Relaxed surfaces of Mg2O4ScK (P2/m)

Miller indices refer to the conventional cell with roughly a = 5.3 Å, b = 3.1 Å, c = 11.1 Å, beta = 99.2°. A slab's termination, or an adsorbate's site, needn't be the most stable one. Unless it was free, the lattice is the bulk crystal's, which may come from another functional.

A (001) slab (4 K, 8 Mg, 16 O and 4 Sc atoms), relaxed in r2SCAN+rVV10:
32
Lattice="5.3301 0 0 0 6.1947 0 0 0 26.5417" pbc="T T F"
K 0.824 1.454 8.01
K 4.331 4.551 8.049
O 2.626 1.454 9.711
O 0 3.012 9.758
O 2.684 4.551 9.79
O 0 6.09 9.758
Mg 4.416 1.454 10.708
Sc 1.777 3.012 10.698
Sc 1.777 6.09 10.698
Mg 4.451 4.551 10.867
O 0.908 1.454 12.08
O 3.551 3.001 12.089
O 0.89 4.551 12.088
O 3.551 6.101 12.089
Mg 2.675 1.454 13.254
Mg 0 3.002 13.271
Mg 2.655 4.551 13.288
Mg 0 6.1 13.271
O 4.44 1.454 14.453
O 1.779 3.003 14.453
O 4.422 4.551 14.462
O 1.779 6.099 14.453
Mg 0.879 1.454 15.675
Sc 3.553 2.992 15.844
Mg 0.914 4.551 15.834
Sc 3.553 6.11 15.844
O 2.646 1.454 16.751
O 0 2.993 16.784
O 2.704 4.551 16.831
O 0 6.109 16.784
K 0.999 1.454 18.492
K 4.506 4.551 18.532

A (11-3) slab (10 K, 20 Mg, 40 O and 10 Sc atoms), relaxed in r2SCAN+rVV10:
80
Lattice="6.1647 0 0 -0.034 13.1015 0 0 0 25.1939" pbc="T T F"
K 3.065 6.486 7.623
K 6.131 6.502 7.58
O 4.57 8.724 7.742
O 1.529 8.761 7.725
Sc 3.069 9.979 7.993
Mg 6.113 9.973 8.083
O 4.58 11.675 8.136
O 1.514 11.697 8.158
O 4.606 1.45 8.312
O 1.526 1.463 8.296
Sc 3.095 2.973 8.33
O 1.532 4.282 8.324
O 4.6 4.268 8.282
Mg 3.06 13.061 8.317
Mg 6.105 13.062 8.281
Mg 6.137 2.95 8.399
O 3.034 10.115 10.042
O -0.027 10.146 10.102
K 1.508 7.961 10.217
K 4.583 7.95 10.227
Sc 1.493 11.416 10.291
Mg 4.58 11.435 10.306
Mg 1.521 1.422 10.448
O 3.06 2.924 10.416
Sc 1.518 4.586 10.382
Mg 4.6 4.554 10.396
O 3.032 13.088 10.376
O 6.128 13.088 10.373
Mg 4.612 1.413 10.451
O 6.14 2.922 10.474
O 3.044 5.826 10.562
O 6.138 5.853 10.572
O 1.483 11.61 12.352
O 4.584 11.629 12.355
O 1.522 1.453 12.547
O 4.6 1.452 12.57
Mg 3.052 2.921 12.597
Mg 6.135 2.921 12.597
O 1.505 4.39 12.624
O 4.583 4.388 12.647
Mg 3.043 6.017 12.632
Sc 6.131 6.049 12.631
K 3.035 9.472 12.597
K 6.118 9.472 12.597
Mg 3.028 12.927 12.562
Sc 6.104 12.894 12.562
O 1.486 7.314 12.839
O 4.587 7.334 12.841
O 3.061 0.016 14.632
O 6.097 13.091 14.622
O 6.13 2.92 14.72
Mg 1.493 4.429 14.742
Mg 4.584 4.42 14.745
Mg 1.505 1.288 14.798
Sc 4.586 1.256 14.812
O 3.045 2.918 14.778
O 3.039 5.856 14.818
O 6.107 5.855 14.821
Mg 1.491 7.509 14.888
Sc 4.578 7.527 14.903
K 1.487 10.993 14.967
K 4.563 10.983 14.977
O 6.097 8.797 15.092
O 3.037 8.828 15.152
Mg 6.132 2.892 16.795
O 1.504 1.574 16.912
O 4.572 1.559 16.87
Sc 3.009 2.869 16.864
O 1.498 4.392 16.882
O 4.579 4.379 16.898
Mg 3.011 5.883 16.877
Mg 6.13 5.881 16.913
O 4.557 7.246 17.036
O 1.491 7.268 17.058
Mg 6.122 8.971 17.111
Sc 3.002 8.965 17.201
O 1.5 10.219 17.452
O 4.542 10.183 17.469
K 6.104 12.441 17.614
K 3.006 12.457 17.571

A (001) slab (8 K, 16 Mg, 32 O and 8 Sc atoms), relaxed in r2SCAN+rVV10 with the first 36 atoms held:
64
Lattice="5.3301 0 0 0 6.1947 0 0 0 37.5235" pbc="T T F"
Mg 0 0 13.271
Mg 2.665 1.549 13.271
Mg 0 3.097 13.271
Mg 2.665 4.646 13.271
O 1.778 0 14.452
O 4.43 1.549 14.451
O 1.778 3.097 14.452
O 4.43 4.646 14.451
Sc 3.567 0 15.807
Mg 0.886 1.549 15.79
Sc 3.567 3.097 15.807
Mg 0.886 4.646 15.79
O 5.315 0 16.779
O 2.677 1.549 16.796
O 5.315 3.097 16.779
O 2.677 4.646 16.796
K 1.78 0 18.762
K 4.445 1.549 18.762
K 1.78 3.097 18.762
K 4.445 4.646 18.762
O 3.575 0 20.745
O 0.883 1.549 20.728
O 3.575 3.097 20.745
O 0.883 4.646 20.728
Sc 5.323 0 21.717
Mg 2.675 1.549 21.733
Sc 5.323 3.097 21.717
Mg 2.675 4.646 21.733
O 1.782 0 23.071
O 4.46 1.549 23.072
O 1.782 3.097 23.071
O 4.46 4.646 23.072
Mg 3.56 0 24.253
Mg 0.895 1.549 24.253
Mg 3.56 3.097 24.253
Mg 0.895 4.646 24.253
K 0.824 1.549 8.008
K 4.328 4.647 8.046
O 2.627 1.55 9.711
O 0 3.108 9.757
O 2.684 4.647 9.791
O 0 6.186 9.757
Mg 4.417 1.55 10.712
Sc 1.777 3.108 10.697
Sc 1.777 6.188 10.697
Mg 4.454 4.647 10.863
O 3.552 0 12.091
O 0.905 1.549 12.078
O 3.552 3.098 12.09
O 0.89 4.646 12.088
O 0.008 0.001 25.433
O 2.67 1.549 25.436
O 0.008 3.097 25.433
O 2.655 4.646 25.445
Mg 4.437 1.55 26.661
Sc 1.783 0.01 26.827
Sc 1.783 3.09 26.827
Mg 4.474 4.647 26.811
O 0.876 1.55 27.733
O 3.56 0.01 27.767
O 3.56 3.089 27.767
O 0.934 4.647 27.812
K 4.562 1.549 29.477
K 2.736 4.646 29.516
